Relaxed structures: I-42d CuInS2(110) on Pm-3m SrTiO3(110)

1 cell of CuInS2(110) on 2 of SrTiO3(110), with [1-1-1] along [1-11]; the film is strained by +0.4% and −0.6% in the plane and +0.2% along its normal. The learned potential PET-MAD placed the film on the substrate, for up to three pairs of terminations. DFT then relaxed up to 6 Å on each side of the interface, with the rest of the substrate held and the rest of the film rigid, and the same atoms of each slab alone.

The interface (12 Cu, 12 In, 42 O, 24 S, 14 Sr and 14 Ti atoms), relaxed in r2SCAN+rVV10:
118
Lattice="3.902 5.5182 0 -3.902 5.5182 0 0 0 56" pbc="T T F"
O -1.948 4.438 7.219
O 1.954 4.438 7.219
O 0.002 2.602 8.125
O 0.002 8.12 8.125
Ti -1.95 3.034 8.248
Ti 1.952 3.034 8.248
Sr 0.001 0.075 8.301
Sr 0.002 5.593 8.301
O -1.95 6.721 9.538
O 1.952 6.721 9.538
O -1.952 3.964 9.798
O 1.951 3.964 9.798
O 0 5.502 11.033
Ti -1.949 5.583 11.025
Ti 1.953 5.583 11.025
O 0 11.02 11.033
Sr 0.001 2.793 11.072
Sr 0.001 8.312 11.072
O -1.951 4.139 12.418
O 1.951 4.139 12.418
O -1.951 6.898 12.418
O 1.951 6.898 12.418
Sr 0 0 13.798
Ti -1.951 2.759 13.798
O 0 2.759 13.798
Ti 1.951 2.759 13.798
Sr 0 5.518 13.798
O 0 8.277 13.798
O -1.951 4.139 15.177
O 1.951 4.139 15.177
O -1.951 6.898 15.177
O 1.951 6.898 15.177
O 0 0 16.557
Sr 0 2.759 16.557
Ti -1.951 5.518 16.557
O 0 5.518 16.557
Ti 1.951 5.518 16.557
Sr 0 8.277 16.557
O -1.951 4.139 17.936
O 1.951 4.139 17.936
O -1.951 6.898 17.936
O 1.951 6.898 17.936
Sr 0 0 19.316
Ti -1.951 2.759 19.316
O 0 2.759 19.316
Ti 1.951 2.759 19.316
Sr 0 5.518 19.316
O 0 8.277 19.316
O -1.961 4.157 20.641
O 1.961 4.16 20.634
O -1.961 6.922 20.763
O 1.962 6.922 20.754
Sr -0.008 2.747 22.025
O -0.001 5.485 22.042
Sr 0.006 8.297 22.018
Ti -1.955 5.53 22.092
Ti 1.947 5.542 22.083
O 0.002 10.988 22.093
O -1.914 3.926 23.292
O 1.916 3.929 23.276
O -1.923 6.655 23.619
O 1.918 6.665 23.593
O -0.001 2.423 24.747
Ti 1.936 2.848 24.723
Ti -1.926 2.848 24.77
O -0.003 8.297 24.797
Sr 0.011 5.669 24.859
Sr 0 10.968 25.054
O 1.58 4.112 25.964
O -1.611 4.162 25.974
S 2.045 6.876 27.116
In -0.001 3.088 27.16
S -1.898 6.953 27.167
Cu 0.129 7.855 27.695
Cu 1.922 5.64 29.047
S -0.17 9.671 28.994
In -2.012 5.499 29.157
S 0.11 4.26 29.315
S 2.042 6.948 30.945
Cu -0.034 2.796 31.074
In -0.043 8.294 31.076
S -2.114 6.933 31.185
S -0.142 4.181 32.901
Cu -1.981 5.561 33.013
In 1.921 5.559 33.011
S 0.082 9.702 33.124
S -1.868 6.943 34.849
In -0.03 2.8 34.961
Cu -0.029 8.322 34.96
S 1.809 6.939 35.072
S -0.142 9.7 36.798
In -1.981 5.559 36.908
Cu 1.921 5.561 36.91
S 0.082 4.184 37.02
S 2.034 6.943 38.746
Cu -0.029 2.803 38.857
In -0.03 8.318 38.858
S -2.093 6.939 38.969
S -0.142 4.181 40.695
Cu -1.981 5.561 40.807
In 1.921 5.559 40.805
S 0.082 9.702 40.917
S -1.868 6.943 42.643
In -0.03 2.8 42.755
Cu -0.029 8.322 42.753
S 1.809 6.939 42.866
S -0.131 9.688 44.585
Cu 1.933 5.545 44.708
In -1.999 5.58 44.709
S 0.066 4.196 44.817
S 2.113 6.982 46.506
In 0.034 8.282 46.648
S -2.116 7.02 46.728
Cu -0.027 3.025 46.811
Cu -1.962 5.198 48.006
In 1.777 5.121 48.068
S 0.044 9.68 48.677
S -0.226 4.095 48.804

The strained slab of I-42d CuInS2(110) alone (12 Cu, 12 In and 24 S atoms), relaxed in r2SCAN+rVV10:
48
Lattice="3.902 5.5182 0 -3.902 5.5182 0 0 0 35.84" pbc="T T F"
S 1.699 6.834 7
S -1.911 6.896 7.119
In -0.183 2.337 7.706
Cu -0.031 7.941 7.78
Cu 1.931 5.732 8.971
S -0.164 9.745 9.08
In -1.928 5.503 9.156
S 0.157 4.195 9.283
S 2.019 6.928 10.978
Cu -0.024 2.778 11.094
In -0.052 8.302 11.105
S -2.097 6.903 11.219
S -0.148 4.157 12.939
In 1.914 5.535 13.049
Cu -1.987 5.537 13.051
S 0.076 9.678 13.161
S -1.874 6.919 14.887
In -0.036 2.775 14.999
Cu -0.035 8.297 14.997
S 1.803 6.915 15.11
S -0.148 9.675 16.836
In -1.987 5.535 16.945
Cu 1.915 5.537 16.948
S 0.076 4.159 17.058
S 2.028 6.919 18.784
Cu -0.035 2.779 18.894
In -0.036 8.293 18.895
S -2.099 6.915 19.006
S -0.148 4.157 20.733
Cu -1.987 5.537 20.845
In 1.914 5.535 20.842
S 0.076 9.678 20.955
S -1.874 6.919 22.68
In -0.036 2.775 22.792
Cu -0.035 8.297 22.791
S 1.803 6.915 22.903
S -0.137 9.664 24.623
Cu 1.927 5.52 24.745
In -2.005 5.556 24.746
S 0.06 4.171 24.855
S 2.107 6.958 26.544
In 0.028 8.258 26.685
Cu -0.033 3.001 26.849
S -2.122 6.996 26.766
Cu -1.968 5.173 28.044
In 1.771 5.097 28.105
S 0.038 9.656 28.715
S -0.232 4.071 28.842
